Relaxed structures: amorphous SiO2/HfO2 with an oxide layer of 50% Nd and 50% Ra

Each slab has the added oxide between SiO2 below and HfO2 above. Learned potentials melted, quenched and relaxed it. DFT then relaxed only its middle, for up to 12 steps.

A slab (Hf24Nd4O106Ra4Si24), relaxed in r2SCAN:
162
Lattice="10.5 0 0 0 10.5 0 0 0 29" pbc="T T F"
O 8.038 7.598 5.012
O 9.515 9.741 5.035
O 1.297 8.131 5.098
O 1.614 5.299 5.215
O 1.598 0.231 5.262
O 8.597 4.931 5.398
O 2.584 2.646 5.511
O 6.602 9.758 5.491
Si 8.099 9.102 5.642
Si 0.568 9.525 5.595
Si 1.216 6.733 5.938
O 4.185 0.449 5.973
O 0.085 3.268 6.01
Si 1.607 3.85 6.019
Si 8.619 6.443 5.976
Si 2.69 1.112 6.095
O 10.165 6.702 6.378
Si 9.147 3.828 6.473
O 7.977 2.748 6.639
Si 5.559 10.349 6.631
O 0.426 9.484 7.221
O 7.773 6.522 7.349
O 2.138 6.81 7.273
O 8.351 9.051 7.254
O 6.371 1.012 7.378
O 2.039 4.202 7.538
O 2.243 1.185 7.664
O 9.152 0.88 7.839
Si 7.746 1.691 7.835
O 5.19 9.317 7.863
O 9.245 4.48 7.981
Si 9.56 9.828 8.009
Si 2.451 5.575 8.286
Si 8.066 5.465 8.529
O 4.051 5.562 8.531
O 6.657 4.666 8.608
Si 2.303 0.892 9.215
Si 4.72 9.817 9.332
O 7.524 2.154 9.387
O 3.12 10.01 9.382
Si 5.306 5.084 9.467
O 9.585 9.393 9.566
O 1.627 5.513 9.677
O 5.433 0.68 9.789
O 8.576 6.092 9.915
O 0.843 0.961 9.954
O 2.913 2.064 10.201
O 5.555 6.356 10.438
Si 6.746 1.273 10.501
O 5.032 3.887 10.523
O 5.152 8.822 10.491
O 2.99 7.336 10.704
O 7.733 0.109 11.06
Si 1.523 1.986 11.106
Si 1.758 6.328 11.079
Si 4.568 7.454 11.116
Si 9.029 9.647 11.07
Si 9.189 6.744 11.222
O 0.283 7.112 11.197
O 0.773 3.267 11.576
O 8.516 8.175 11.585
O 6.183 1.995 11.84
Si 5.673 3.563 12
O 7.112 4.314 12.176
O 10.091 10.105 12.206
O 1.882 0.98 12.396
O 1.943 5.714 12.545
O 9.058 5.86 12.604
O 4.667 7.588 12.676
Si 0.606 0.403 13.264
O 4.742 3.842 13.252
Ra 4.788 10.291 13.317
Si 7.839 5.018 13.431
Nd 0.746 3.883 13.795
Nd 0.024 7.595 13.889
O 10.44 1.633 14.013
Nd 4.105 6.009 14.219
O 6.818 6.029 14.158
O 1.112 9.707 14.237
O 8.582 4.071 14.516
O 0.011 5.665 15.117
O 2.073 7.418 15.059
O 8.707 8.287 15.078
O 5.433 8.525 15.14
O 2.484 4.519 15.192
O 6.198 0.604 15.476
Hf 7.021 7.452 15.636
O 3.568 10.422 15.857
Ra 8.773 1.013 16.016
Hf 2.017 9.312 16.14
Ra 4.911 3.004 16.382
O 4.838 6.029 16.402
Hf 1.668 5.902 16.465
Hf 9.011 4.731 16.575
Hf 5.312 9.88 16.756
O 0.812 0.027 16.956
O 7.612 6.119 17.044
O 10.365 3.336 17.239
O 7.568 3.471 17.345
O 10.491 5.921 17.535
O 2.027 7.758 17.549
O 6.347 8.255 17.539
O 6.062 0.813 18.12
O 2.306 4.632 18.068
Hf 5.529 6.437 18.268
O 5.258 4.375 18.64
O 3.887 9.674 18.601
O 9.047 10.321 18.586
Nd 0.59 0.878 19.029
Hf 0.294 4.308 18.988
O 3.74 2.245 19.12
O 9.014 5.041 19.201
Ra 8.945 7.69 19.216
Hf 7.343 4.03 19.327
O 3.926 6.481 19.446
Hf 7.731 0.867 19.546
O 9.01 2.419 19.543
Hf 2.371 7.765 19.526
Hf 3.434 4.152 19.594
Hf 4.725 0.608 19.661
O 6.702 6.008 19.912
O 1.36 2.912 20.01
O 1.206 6.175 20.005
O 1.232 9.399 20.021
O 6.346 2.384 20.12
O 6.402 9.857 20.14
O 2.613 0.819 21.671
O 7.864 0.819 21.675
O 2.611 4.319 21.673
O 7.863 4.318 21.677
O 2.614 7.819 21.669
O 7.865 7.817 21.675
O 0.085 0.819 21.863
O 5.335 0.819 21.867
O 0.083 4.319 21.867
O 5.333 4.317 21.866
O 0.084 7.819 21.866
O 5.337 7.817 21.866
Hf 1.199 2.57 22.154
Hf 6.451 2.569 22.159
Hf 1.199 6.07 22.153
Hf 6.45 6.067 22.157
Hf 1.2 9.569 22.152
Hf 6.451 9.568 22.157
Hf 3.863 0.817 23.256
Hf 9.116 0.817 23.258
Hf 3.862 4.316 23.257
Hf 9.113 4.318 23.261
Hf 3.864 7.817 23.254
Hf 9.114 7.818 23.259
O 2.568 2.57 23.629
O 7.82 2.57 23.634
O 2.567 6.073 23.628
O 7.818 6.07 23.633
O 2.569 9.572 23.626
O 7.819 9.571 23.632
O 5.01 2.567 23.684
O 10.261 2.567 23.68
O 5.008 6.066 23.679
O 10.261 6.069 23.682
O 5.01 9.567 23.679
O 10.262 9.569 23.679

A slab (Hf24Nd4O106Ra4Si24), relaxed in r2SCAN:
162
Lattice="10.5 0 0 0 10.5 0 0 0 30" pbc="T T F"
O 6.117 7.909 5.332
O 3.55 8.438 5.271
O 8.722 7.001 5.503
O 0.806 8.001 5.465
O 2.307 5.9 5.712
O 5.354 0.035 5.93
Si 2.321 7.546 5.893
O 6.654 5.325 5.973
Si 4.986 8.916 5.957
Si 7.18 6.887 6.063
O 6.625 2.439 6.334
Si 10.06 7.42 6.369
O 7.717 10.283 6.798
Si 6.469 0.862 6.855
O 0.992 3.598 6.906
Si 6.401 3.985 6.915
Si 1.484 5.181 6.96
O 0.138 6.085 7.13
O 9.618 8.591 7.421
O 4.889 4.062 7.485
O 7.299 7.582 7.548
O 2.421 7.739 7.508
O 4.834 8.659 7.563
Si 8.091 9.01 7.786
O 7.447 4.266 8.115
Si 1.266 2.675 8.24
O 2.571 5.163 8.186
O 0.709 1.144 8.353
O 2.889 2.609 8.432
Si 3.432 8.661 8.358
O 2.777 10.134 8.35
O 6.251 1.048 8.479
Si 3.678 4.028 8.552
O 7.724 9.49 9.279
Si 1.597 0.181 9.36
O 0.819 3.552 9.536
Si 7.93 4.385 9.612
O 8.751 5.799 9.64
Si 6.808 0.248 9.792
O 3.617 8.198 9.882
O 0.597 9.514 9.931
O 8.903 3.187 10.04
O 4.182 4.155 10.043
O 0.817 6.933 10.188
Si 9.924 6.208 10.649
O 5.487 10.313 10.618
O 2.119 0.91 10.724
O 6.748 4.303 10.677
Si 10.306 3.445 10.779
O 5.317 6.395 10.789
O 7.746 1.019 10.859
Si 5.266 4.791 11.018
Si 0.43 8.321 10.988
Si 4.175 7.46 11.198
O 9.439 7.616 11.408
O 10.23 4.896 11.547
O 0.201 2.291 11.796
O 2.967 6.81 12.005
Si 1.674 1.653 12.135
Si 5.365 10.01 12.219
O 4.957 8.42 12.279
Si 8.05 0.731 12.44
O 4.839 4.36 12.484
O 1.006 8.7 12.474
O 9.425 10.321 12.572
O 2.658 2.661 12.829
O 6.908 10.055 12.819
O 4.412 0.368 13.096
O 1.355 0.575 13.368
O 7.931 1.972 13.392
Si 0.259 9.88 13.412
Ra 7.753 7.608 13.623
O 6.867 5.193 13.93
Si 5.323 4.756 13.967
Hf 2.687 7.056 13.953
O 4.25 5.889 14.527
O 1.073 6.291 14.593
Nd 3.604 1.739 14.652
O 10.32 9.313 14.831
O 5.188 3.45 14.948
O 2.973 8.6 15.148
Nd 7.782 3.279 15.282
O 9.747 2.121 15.728
O 7.085 1.357 16.371
O 8.428 7.986 16.359
O 2.503 2.713 16.504
Nd 0.041 6.809 16.482
Nd 9.022 10.49 16.473
O 6.959 5.217 16.753
O 4.406 0.173 16.88
Hf 3.635 8.794 16.999
Hf 0.658 2.505 17.073
O 10.352 4.533 17.126
Ra 4.23 4.978 17.108
O 5.239 7.702 17.05
Hf 7.151 6.921 17.55
O 2.048 7.213 17.558
O 0.243 0.631 17.721
Hf 5.928 0.988 17.892
O 8.975 6.387 18.604
O 7.351 10.162 18.624
O 5.769 2.811 18.761
O 2.923 9.185 18.911
O 8.499 2.978 18.98
O 0.799 3.035 19.103
Hf 9.853 4.417 19.076
O 6.428 6.747 19.404
Hf 1.848 7.352 19.602
O 5.14 0.493 19.854
O 3.486 6.059 19.853
O 0.066 8.308 19.929
Ra 3.345 3.182 20.048
O 0.546 5.775 20.186
Ra 10.417 0.582 20.341
Hf 7.084 3.266 20.331
Hf 6.795 9.948 20.546
Hf 9.271 6.926 20.553
Hf 3.639 9.913 20.648
Hf 5.148 6.497 20.829
O 8.374 4.864 20.874
O 5.629 4.57 20.971
O 5.288 8.639 20.966
O 2.538 1.031 21.146
O 7.51 1.336 21.117
O 8.003 8.412 21.154
O 2.556 8.292 21.252
O 3.979 3.085 22.805
O 9.228 3.082 22.803
O 3.98 6.574 22.803
O 9.229 6.579 22.803
O 3.982 10.075 22.799
O 9.235 10.077 22.803
O 1.449 3.078 22.994
O 6.7 3.079 22.997
O 1.45 6.577 22.994
O 6.701 6.577 23
O 1.455 10.078 23.002
O 6.705 10.076 22.992
Hf 2.566 1.329 23.284
Hf 7.818 1.329 23.28
Hf 2.57 4.828 23.286
Hf 7.818 4.828 23.286
Hf 2.569 8.326 23.281
Hf 7.821 8.327 23.285
Hf 5.231 3.078 24.39
Hf 10.48 3.078 24.388
Hf 5.232 6.576 24.391
Hf 10.483 6.577 24.389
Hf 5.234 10.075 24.383
Hf 10.482 10.076 24.39
O 1.125 1.329 24.813
O 3.935 1.33 24.755
O 6.376 1.325 24.805
O 9.182 1.331 24.756
O 1.13 4.825 24.811
O 3.936 4.835 24.764
O 6.38 4.824 24.815
O 9.187 4.835 24.761
O 1.131 8.325 24.811
O 3.938 8.328 24.754
O 6.381 8.329 24.812
O 9.189 8.329 24.761

A slab (Hf24Nd4O106Ra4Si24), relaxed in r2SCAN:
162
Lattice="10.5 0 0 0 10.5 0 0 0 30" pbc="T T F"
O 10.174 3.996 5.421
O 0.719 6.55 5.489
O 10.313 9.225 5.581
O 7.575 3.194 5.723
O 9.475 1.37 5.812
O 2.319 4.42 5.799
O 6.128 1.006 5.899
Si 9.132 2.937 6.129
O 4.923 3.544 6.073
Si 0.816 5 6.053
Si 0.765 8.012 6.192
O 4.152 6.164 6.341
O 2.261 8.677 6.253
Si 6.217 2.586 6.4
Si 10.264 0.127 6.466
O 5.412 8.695 6.475
Si 3.755 4.588 6.572
O 3.888 0.28 6.652
O 1.303 0.606 6.682
Si 5.433 10.312 6.793
Si 2.505 10.096 7.055
Si 4.936 7.294 7.218
O 9.269 3.171 7.733
O 0.504 5.069 7.651
O 6.242 6.45 7.665
O 0.287 7.834 7.737
O 9.679 10.195 7.929
O 6.409 2.52 8.025
O 3.454 4.271 8.136
O 8.171 8.088 8.086
O 6.099 10.469 8.276
Si 9.75 4.507 8.518
O 4.032 7.667 8.522
Si 9.619 8.668 8.486
O 8.523 5.543 8.645
O 2.544 9.824 8.647
Si 7.463 6.754 8.658
Si 6.594 1.3 9.086
Si 3.424 8.771 9.535
Si 3.33 4.264 9.72
O 8.11 1.477 9.772
O 9.957 3.766 9.961
O 4.861 4.74 10.101
O 6.653 6.754 10.096
O 9.966 8.529 10.065
O 2.256 5.454 10.152
O 5.551 1.536 10.329
O 2.183 8.118 10.32
O 2.845 2.957 10.444
O 4.548 9.233 10.592
Si 8.973 2.629 10.667
Si 5.419 6.004 10.915
Si 0.8 8.521 11.024
O 7.803 3.512 11.354
O 4.044 6.714 11.491
Si 2.467 6.144 11.596
O 9.894 1.902 11.773
Si 5.168 1.377 11.905
O 0.918 7.063 11.893
O 0.746 9.773 11.963
Si 5.152 9.015 12.143
O 6.144 5.284 12.201
Nd 1.764 2.798 12.431
O 6.295 7.916 12.382
O 5.924 10.475 12.369
O 3.701 1.427 12.539
Si 6.859 3.825 12.611
O 5.906 2.543 12.831
O 2.305 5.129 12.813
Nd 9.268 10.355 12.797
O 9.148 8.012 12.995
O 9.478 5.578 13.105
O 3.859 8.838 13.101
Si 10.343 6.889 13.254
Hf 7.568 6.523 13.35
O 7.434 4.364 13.976
O 0.758 7.179 14.499
O 2.247 3.108 14.673
Si 3.559 9.224 14.667
O 2.388 10.384 14.779
O 9.936 10.299 14.858
Nd 3.955 1.668 15.075
O 7.13 6.976 15.083
O 4.902 9.889 15.273
O 2.886 8.033 15.538
Nd 2.11 5.326 15.599
Hf 0.873 9.03 15.729
Ra 7.657 9.287 16.165
Ra 6.761 4.676 16.522
O 4.147 5.138 16.662
O 9.923 8.074 16.664
O 5.315 2.145 16.782
O 0.284 4.824 16.87
Ra 0.001 1.88 17.503
O 1.072 9.759 17.536
Ra 4.575 8.507 17.788
O 8.446 3.603 18.305
O 3.6 0.29 18.445
O 2.881 6.723 18.441
O 8.426 6.932 18.396
O 8.831 10.218 18.391
O 3.101 3.304 18.503
Hf 9.787 5.24 18.525
Hf 4.729 1.941 18.668
Hf 4.158 5.148 18.683
Hf 10.091 8.593 18.655
O 5.742 6.342 19.029
O 5.658 3.751 19.284
O 0.327 6.759 19.326
O 6.454 1.343 19.499
O 0.414 4.077 19.629
O 6.468 8.908 19.613
O 1.132 1.446 19.793
Hf 7.515 3.263 20.044
Hf 7.312 7.085 20.029
O 1.054 8.98 20.038
Hf 7.73 10.392 20.081
Hf 2.429 10.464 20.06
Hf 2.017 3.204 20.208
Hf 2.087 7.153 20.191
O 8.352 5.163 20.489
O 3.602 1.705 20.641
O 8.709 1.705 20.628
O 3.15 5.172 20.553
O 3.488 8.637 20.572
O 8.839 8.61 20.566
O 2.275 3.422 22.238
O 7.526 3.424 22.243
O 2.267 6.908 22.241
O 7.516 6.908 22.243
O 2.274 10.412 22.24
O 7.526 10.412 22.241
O 4.8 3.417 22.435
O 10.049 3.414 22.433
O 4.793 6.916 22.442
O 10.043 6.91 22.437
O 4.796 10.413 22.436
O 10.05 10.409 22.429
Hf 3.685 1.667 22.724
Hf 8.936 1.661 22.723
Hf 3.679 5.165 22.728
Hf 8.926 5.161 22.728
Hf 3.679 8.664 22.728
Hf 8.931 8.659 22.725
Hf 1.017 3.413 23.82
Hf 6.268 3.416 23.825
Hf 1.012 6.909 23.825
Hf 6.263 6.914 23.828
Hf 1.016 10.409 23.82
Hf 6.266 10.413 23.822
O 2.307 1.665 24.189
O 7.559 1.666 24.189
O 10.369 1.659 24.248
O 2.303 5.162 24.199
O 7.553 5.165 24.204
O 2.304 8.661 24.195
O 7.556 8.662 24.194
O 5.119 1.665 24.251
O 5.112 5.165 24.257
O 10.362 5.16 24.254
O 5.115 8.668 24.258
O 10.365 8.662 24.253

A slab (Hf24Nd4O106Ra4Si24), relaxed in r2SCAN:
162
Lattice="10.5 0 0 0 10.5 0 0 0 30" pbc="T T F"
O 3.506 0.895 5.28
O 6.03 0.002 5.407
O 0.724 1.404 5.431
O 8.492 1.073 5.508
O 3.828 8.836 5.719
Si 4.524 10.298 5.944
Si 2.151 1.126 6.163
Si 9.848 1.529 6.288
O 7.426 4.479 6.337
O 1.508 7.546 6.281
Si 7.138 0.727 6.353
O 4.62 3.964 6.393
O 1.972 4.996 6.489
O 9.909 5.659 6.571
O 9.697 3.078 6.694
Si 2.565 8.672 6.764
O 6.497 2.115 6.924
O 1.912 10.171 6.885
Si 6.124 3.7 6.995
Si 8.919 4.444 7.043
Si 0.924 6.165 6.955
O 2.488 2.455 7.059
Si 3.104 3.962 7.06
O 7.571 10.186 7.537
O 4.598 0.019 7.581
O 9.974 0.565 7.601
O 3.237 8.404 8.238
Si 8.942 10.105 8.419
O 6.092 4.233 8.539
O 3.309 4.565 8.525
O 0.801 6.593 8.524
O 8.658 4.427 8.661
O 9.435 8.549 8.653
Si 4.135 9.627 8.866
Si 7.317 4.516 9.512
Si 10.447 7.571 9.485
O 3.069 0.067 9.679
O 8.659 0.417 9.76
O 2.11 2.508 9.918
Si 3.285 3.647 9.919
O 5.119 9.076 10.027
O 4.636 2.791 10.297
O 7.244 3.185 10.439
O 7.324 5.878 10.366
O 9.802 6.482 10.468
O 0.8 8.519 10.495
Si 2.283 1.057 10.65
O 0.78 0.539 11.091
O 2.988 4.582 11.203
Si 5.872 2.914 11.356
Si 8.588 6.061 11.413
Nd 8.762 1.728 11.574
O 5.287 6.993 11.642
Si 5.305 8.618 11.588
Si 0.394 9.549 11.69
O 9.275 9.776 11.938
O 6.747 9.199 12.043
O 3.019 1.171 12.068
O 5.659 4.356 12.084
O 8.765 4.666 12.156
O 6.444 1.749 12.261
O 8.468 7.282 12.485
Si 5.371 5.812 12.733
Si 8.167 8.86 12.727
O 4.161 9.058 12.66
Si 2.875 4.403 12.816
O 0.935 9.086 13.103
O 1.403 4.723 13.305
O 3.826 5.681 13.371
Si 2.907 1.578 13.639
O 3.547 3.12 13.565
O 8.955 2.446 13.882
O 6.467 6.012 13.867
Nd 1.752 7.041 13.906
Hf 7.931 4.169 14.039
O 1.469 1.738 14.289
O 8.327 9.209 14.271
Si 4.195 9.375 14.315
O 3.917 0.535 14.41
O 6.392 3.489 14.93
O 5.617 9.008 14.92
O 2.975 8.594 15.036
Ra 6.694 1.01 15.312
O 8.958 5.274 15.254
Nd 0.524 3.891 15.501
Nd 7.507 7.354 15.549
Ra 10.446 0.082 15.59
O 1.616 5.951 15.797
Ra 4.493 4.485 16.2
O 9.252 8.154 16.871
O 9.568 2.516 16.952
O 2.13 2.938 16.982
O 5.947 7.015 17.201
O 5.565 2.174 17.35
Ra 2.139 7.791 17.666
O 0.333 9.773 18.534
Hf 9.285 3.102 18.741
O 7.448 4.226 18.729
O 0.508 4.348 18.704
O 7.377 9.528 18.682
Hf 9.248 8.442 18.771
O 4.268 9.065 18.756
Hf 2.081 2.88 18.881
Hf 5.967 7.972 18.868
O 4.027 3.758 18.968
Hf 5.966 2.726 19.074
O 7.886 1.783 19.503
O 10.494 7.109 19.545
O 2.601 1.036 19.58
O 7.832 7.133 19.577
O 0.232 1.962 19.672
O 2.508 6.296 19.83
O 5.464 6.406 20.049
O 5.498 1.143 20.228
Hf 0.702 0.113 20.265
Hf 0.663 5.489 20.346
Hf 3.989 10.243 20.303
Hf 7.339 0.09 20.39
Hf 3.959 5.147 20.43
Hf 7.386 5.389 20.371
O 9.259 9.706 20.728
O 9.242 4.455 20.762
O 2.193 3.97 20.879
O 5.825 4.03 20.901
O 5.818 9.206 20.895
O 2.224 9.357 20.904
O 0.507 0.048 22.511
O 4.002 0.046 22.515
O 7.505 0.047 22.516
O 0.508 5.297 22.507
O 3.993 5.297 22.507
O 7.498 5.296 22.503
O 0.507 2.77 22.709
O 4.005 2.77 22.707
O 7.509 2.771 22.704
O 0.501 8.022 22.702
O 4.001 8.021 22.708
O 7.502 8.021 22.699
Hf 2.256 3.888 22.995
Hf 5.755 3.886 22.989
Hf 9.258 3.885 22.991
Hf 2.251 9.138 22.995
Hf 5.752 9.138 22.999
Hf 9.253 9.138 22.995
Hf 0.507 1.299 24.099
Hf 4.006 1.301 24.098
Hf 7.508 1.304 24.098
Hf 3.998 6.548 24.092
Hf 0.501 6.552 24.092
Hf 7.5 6.551 24.087
O 2.254 0.007 24.47
O 5.755 0.008 24.471
O 9.26 0.008 24.468
O 2.258 2.45 24.525
O 5.759 2.45 24.518
O 9.256 2.451 24.525
O 2.252 5.258 24.469
O 5.748 5.257 24.458
O 9.252 5.26 24.459
O 2.248 7.701 24.522
O 5.753 7.698 24.52
O 9.248 7.7 24.519

A slab (Hf24Nd4O106Ra4Si24), relaxed in r2SCAN:
162
Lattice="10.5 0 0 0 10.5 0 0 0 29" pbc="T T F"
O 4.682 3.587 5.035
O 3.889 1.062 5.119
O 7.399 4.626 5.147
O 5.248 6.187 5.113
O 4.439 8.883 5.209
O 2.062 2.992 5.472
Si 5.783 4.693 5.53
O 0.279 1.008 5.552
O 9.86 3.636 5.723
Si 3.622 2.554 5.758
O 8.658 9.953 5.808
O 9.553 6.292 5.881
Si 5.192 7.603 5.907
Si 4.602 10.347 5.917
Si 0.587 2.57 6.044
Si 8.778 4.847 6.048
O 6.201 0.14 6.084
O 6.732 8.081 6.184
O 0.325 8.695 6.319
Si 10.162 10.208 6.349
Si 7.301 9.563 6.587
Si 10.303 7.266 6.973
O 5.727 4.439 7.123
O 4.367 7.405 7.278
O 3.867 2.398 7.378
O 4.069 10.345 7.462
O 8.222 4.952 7.594
O 1.017 6.368 7.589
O 0.714 2.523 7.659
O 10.142 0.188 7.903
O 9.318 7.638 8.217
O 7.586 9.566 8.19
Si 6.739 4.906 8.281
Si 4.22 1.172 8.404
Si 10.347 1.604 8.671
Si 4.479 6.776 8.751
O 8.788 2.076 8.87
O 3.192 5.794 8.943
O 5.989 6.158 8.91
Si 1.574 5.954 9.085
Si 8.813 8.895 9.133
O 5.419 1.677 9.334
O 7 3.895 9.513
O 3.127 0.613 9.559
O 0.752 4.626 9.567
O 4.607 7.977 9.813
O 10.231 9.481 9.874
O 0.455 1.505 10.118
Si 8.015 2.798 10.106
O 1.338 7.056 10.286
O 8.101 8.56 10.579
Si 0.245 0.13 10.931
Si 5.465 1.996 10.967
O 9.181 3.421 11.028
Si 0.077 4.276 11.038
Si 3.216 0.032 11.095
O 7.129 1.851 11.133
O 5.04 3.437 11.496
Si 4.576 7.884 11.454
O 10.046 5.723 11.602
O 3.403 9.015 11.628
O 1.659 0.093 11.68
O 4.485 0.885 11.692
Si 0.661 6.886 11.764
O 9.396 0.124 11.907
O 4.496 6.346 11.859
Si 8.864 9.029 11.945
O 1.147 3.6 11.976
O 10.316 8.275 12.181
O 5.771 8.52 12.363
Hf 5.487 4.841 12.887
O 1.514 6.744 13.083
O 8.067 8.757 13.291
O 6.742 6.377 13.647
Nd 8.577 1.811 13.74
Si 6.633 7.996 13.656
O 6.998 3.651 13.807
Nd 1.708 3.925 14.038
O 4.077 4.706 14.172
Hf 0.609 8.448 14.242
O 2.466 1.966 14.318
O 0.111 10.333 14.479
O 9.966 3.279 14.703
O 2.42 8.707 14.919
Hf 2.826 0.218 14.986
O 4.719 0.197 15.142
O 6.164 8.487 15.103
O 9.933 7.293 15.241
O 7.54 0.813 15.483
Nd 8.375 4.954 15.471
Ra 5.24 2.826 15.812
Ra 4.186 6.913 16.258
Hf 6.267 10.108 16.412
O 2.512 0.61 16.842
Ra 10.227 1.214 16.905
O 7.565 6.646 16.856
O 7.567 3.788 17.236
Hf 9.281 7.646 17.157
O 4.1 4.409 17.413
O 10.135 5.773 17.409
O 0.149 9.125 17.601
O 5.401 0.961 17.743
O 7.724 9.411 17.739
O 4.502 9.054 17.935
Hf 3.539 0.4 18.47
O 0.636 3.367 18.529
Nd 7.611 5.475 18.889
O 3.936 6.438 19.108
O 1.214 0.683 19.171
Hf 0.491 5.429 19.159
O 9.089 7.405 19.187
O 3.42 2.275 19.336
Hf 4.091 4.462 19.303
O 1.315 7.217 19.326
Ra 7.175 1.951 19.528
Hf 0.707 9.075 19.503
O 6.368 7.333 19.694
Hf 7.706 8.818 19.703
Hf 4.526 8.153 19.753
Hf 1.501 2.462 19.953
O 2.821 9.553 20.006
O 5.925 4.377 20.093
O 2.226 4.55 20.195
O 9.47 4.812 20.218
O 5.985 9.896 20.223
O 9.414 9.933 20.226
O 0.741 3.287 21.854
O 4.24 3.286 21.854
O 7.735 3.288 21.857
O 0.75 8.537 21.85
O 4.252 8.536 21.855
O 7.746 8.539 21.851
O 0.743 0.566 22.044
O 7.743 0.569 22.048
O 0.744 5.815 22.048
O 7.745 5.816 22.049
O 4.244 0.565 22.051
O 4.247 5.816 22.05
Hf 2.494 4.702 22.335
Hf 5.994 4.701 22.338
Hf 9.493 4.702 22.337
Hf 2.494 9.952 22.334
Hf 5.995 9.952 22.337
Hf 9.493 9.953 22.33
Hf 0.741 2.038 23.437
Hf 4.241 2.04 23.439
Hf 7.741 2.038 23.441
Hf 0.747 7.29 23.436
Hf 4.249 7.289 23.441
Hf 7.747 7.289 23.438
O 2.49 3.337 23.812
O 5.984 3.334 23.815
O 9.486 3.334 23.811
O 2.499 8.588 23.811
O 6 8.585 23.813
O 9.497 8.585 23.803
O 2.488 0.894 23.86
O 5.992 0.891 23.865
O 9.493 0.891 23.861
O 2.496 6.146 23.86
O 5.998 6.142 23.866
O 9.498 6.143 23.864

A slab (Hf24Nd4O106Ra4Si24), relaxed in r2SCAN:
162
Lattice="10.5 0 0 0 10.5 0 0 0 30" pbc="T T F"
O 6.951 3.549 5.327
O 6.337 0.711 5.396
O 4.456 2.57 5.697
O 8.089 6.135 5.652
O 9.718 8.455 5.709
Si 6.037 2.273 5.838
O 7.079 8.586 5.879
O 1.895 8.942 5.861
O 0.237 0.528 6.003
Si 8.378 7.651 6.244
O 2.039 2.406 6.334
Si 7.242 4.876 6.299
Si 0.393 9.435 6.302
Si 6.135 9.835 6.318
O 3.613 6.975 6.388
O 4.548 9.423 6.368
O 5.799 5.492 6.692
Si 3.227 8.515 6.716
O 9.952 2.892 6.825
Si 0.662 1.818 6.91
Si 3.451 2.865 6.953
O 3.433 4.455 7.235
Si 4.321 5.8 7.259
O 6.229 2.314 7.436
O 8.01 4.345 7.643
O 8.595 7.397 7.832
O 6.647 10.227 7.815
O 0.296 9.447 7.916
Si 8.977 3.139 8.107
O 2.76 8.645 8.29
Si 6.831 1.205 8.436
O 3.767 2.085 8.37
O 0.946 1.65 8.52
O 8.358 1.677 8.538
O 4.397 6.359 8.755
Si 1.286 8.733 8.977
O 0.512 7.299 9.154
Si 9.343 7.354 9.28
O 9.847 3.51 9.431
O 5.968 1.397 9.79
Si 4.555 2.296 9.755
Si 0.679 2.622 9.827
O 4.976 3.887 10.005
O 1.843 3.742 10.123
Si 4.658 5.523 10.113
O 8.998 8.714 10.133
O 8.615 6.177 10.173
O 1.551 9.477 10.373
O 5.931 6.254 10.735
O 3.74 1.688 10.945
O 3.37 5.626 11.079
O 0.516 1.811 11.206
Si 7.437 6.155 11.352
Si 2.192 4.56 11.499
Si 8.902 8.623 11.765
Nd 2.191 0.412 11.925
O 0.798 5.346 11.937
O 7.618 7.629 12.098
O 7.441 4.862 12.271
O 10.22 7.845 12.288
O 8.641 10.017 12.463
Nd 6.372 10.454 12.49
O 6.941 2.003 12.688
O 2.737 3.731 12.759
Nd 5.288 3.423 12.874
Si 0.559 6.639 12.895
Ra 9.234 3.049 12.967
O 2.031 7.228 13.161
O 4.328 1.121 13.336
O 4.259 8.665 13.722
O 10.326 6.066 14.239
Si 2.796 8.197 14.201
O 2.149 9.742 14.32
O 6.217 10.107 14.759
Hf 4.262 10.492 14.898
O 5.43 4.198 14.97
Ra 2.399 4.232 15.434
O 7.926 6.149 15.57
O 2.724 7.389 15.61
O 10.299 2.754 15.674
Si 9.531 6.384 15.673
O 3.527 1.491 16.129
O 5.548 7.033 16.19
O 9.65 7.916 16.154
Nd 7.3 8.638 16.176
Hf 6.26 5.192 16.428
Ra 0.47 10.387 16.44
O 10.191 5.213 16.631
O 8.374 0.191 16.676
Si 9.684 3.626 16.857
O 4.314 9.616 16.906
O 8.03 3.842 17.066
Hf 3.911 7.715 17.254
O 4.279 4.895 17.408
Hf 3.857 0.918 17.991
O 1.901 4.478 18.315
O 1.89 1.214 18.439
O 5.855 1.225 18.383
O 9.975 3.103 18.395
O 2.318 8.272 18.434
Hf 7.861 0.56 18.47
O 6.639 5.353 18.596
Si 3.476 4.264 18.668
O 7.218 9.181 18.683
O 5.185 7.49 18.781
O 4.066 2.787 19.132
Hf 8.161 4.203 19.168
O 9.72 0.361 19.281
O 7.757 2.308 19.638
O 9.635 5.476 19.704
O 4.098 10.153 19.726
Hf 0.659 1.619 19.892
O 3.57 5.164 20.016
Hf 1.074 5.267 20.042
Ra 9.368 8.233 20.225
Hf 5.713 8.966 20.208
Hf 5.835 2.102 20.278
Hf 5.407 5.968 20.261
Hf 2.615 8.8 20.3
O 1.547 0.071 20.836
O 6.628 0.266 20.822
O 1.275 3.485 20.794
O 6.46 4.019 20.752
O 1.393 7.17 20.789
O 6.838 7.314 20.874
O 4.144 7.657 20.88
O 0.163 2.004 22.475
O 5.411 2.004 22.482
O 0.163 5.505 22.477
O 5.412 5.504 22.483
O 0.163 9.003 22.477
O 5.413 9.003 22.482
O 2.69 1.999 22.677
O 7.938 1.999 22.677
O 2.69 5.499 22.675
O 7.939 5.5 22.677
O 2.691 8.999 22.674
O 7.94 8.998 22.678
Hf 1.578 0.249 22.961
Hf 6.827 0.248 22.966
Hf 1.577 3.749 22.96
Hf 6.826 3.749 22.966
Hf 1.577 7.249 22.96
Hf 6.826 7.249 22.966
Hf 4.163 1.998 24.067
Hf 9.415 1.999 24.061
Hf 4.162 5.498 24.066
Hf 9.414 5.499 24.062
Hf 4.162 8.998 24.065
Hf 9.415 8.997 24.064
O 0.209 0.253 24.434
O 5.458 0.251 24.438
O 0.209 3.75 24.432
O 5.458 3.751 24.44
O 0.21 7.252 24.434
O 5.458 7.252 24.44
O 3.018 0.249 24.488
O 8.27 0.249 24.489
O 3.017 3.75 24.488
O 8.27 3.749 24.488
O 3.017 7.249 24.487
O 8.269 7.248 24.491
